Computed properties of Cu2HgIn2Se4S (Cm)

Cu2HgIn2Se4S was derived from Cu2HgIn2S5 (Cm; itself a constructed crystal) by replacing 80% of the S by Se in an ordered pattern.

r2SCAN: meta-GGA DFT (our DFT code), gave the structure
HSE06: hybrid DFT (our DFT code), relaxed for itself
PBEsol: plane-wave DFT (our DFT code), relaxed for itself

Computing times, on virtual CPUs of a shared AMD EPYC server
Method | k-points | One run
r2SCAN (our DFT code) | 6×5×6 | 3.5 min on 1 CPU
PBEsol (our DFT code) | 6×5×6 | 2 min on 1 CPU
N12-SX (VASP) | 4×3×4 | not given
HSE06 (our DFT code) | 4×3×4 | 2.2 min on 2 CPUs
One run is the wall time to compute the 10-atom cell from scratch, at fixed geometry with those k-points, plus any analysis of its bands, orbitals and charges, which differs between methods. Semilocal runs correct the energies, forces and stresses of HSE06 (our DFT code) for a coarse k-mesh, and a single run's time leaves them out.

Spin-orbit coupling is left out of the properties listed below, though the crystal holds Hg. The formation energy's elemental references include the S8 molecule. The HSE06 k-mesh is coarse, which can put its gap about 0.1 eV off.

Band gap (eV): r2SCAN gives 0.00, HSE06 gives 0.47, PBEsol gives 0.00
Formation energy (eV/atom): r2SCAN gives −0.507, HSE06 gives −0.534, PBEsol gives −0.379
Volume per atom (Å³): r2SCAN gives 24.76, HSE06 gives 24.98, PBEsol gives 24.22
Bulk modulus (GPa): PBEsol gives 62
Harmonic-mean electron mass (m_e): HSE06 gives 0.075
Harmonic-mean hole mass (m_e): HSE06 gives 0.23

It has no band gap in r2SCAN.

At 0 K, r2SCAN finds no imaginary vibration at the zone centre.

The crystal is monoclinic (Cm). Its primitive cell in POSCAR format:
Cu2HgIn2Se4S
1.0
0 4.1148 0
-1.5602 0 5.5918
10.7581 -2.0574 0.0147
S Se Cu In Hg
1 4 2 2 1
Direct
0.9049 0.6642 0.8099
0.7155 0.4758 0.431
0.4987 0.2063 0.9975
0.3074 0.0184 0.6149
0.0954 0.8712 0.1907
0.9932 0.9854 0.9864
0.8155 0.8022 0.631
0.405 0.4079 0.81
0.2062 0.185 0.4123
0.5991 0.579 0.1981

Cu has 1 S at 2.27 to 2.28 and 3 Se at 2.41 to 2.46 Å; Hg has 4 Se at 2.62 to 2.73 Å.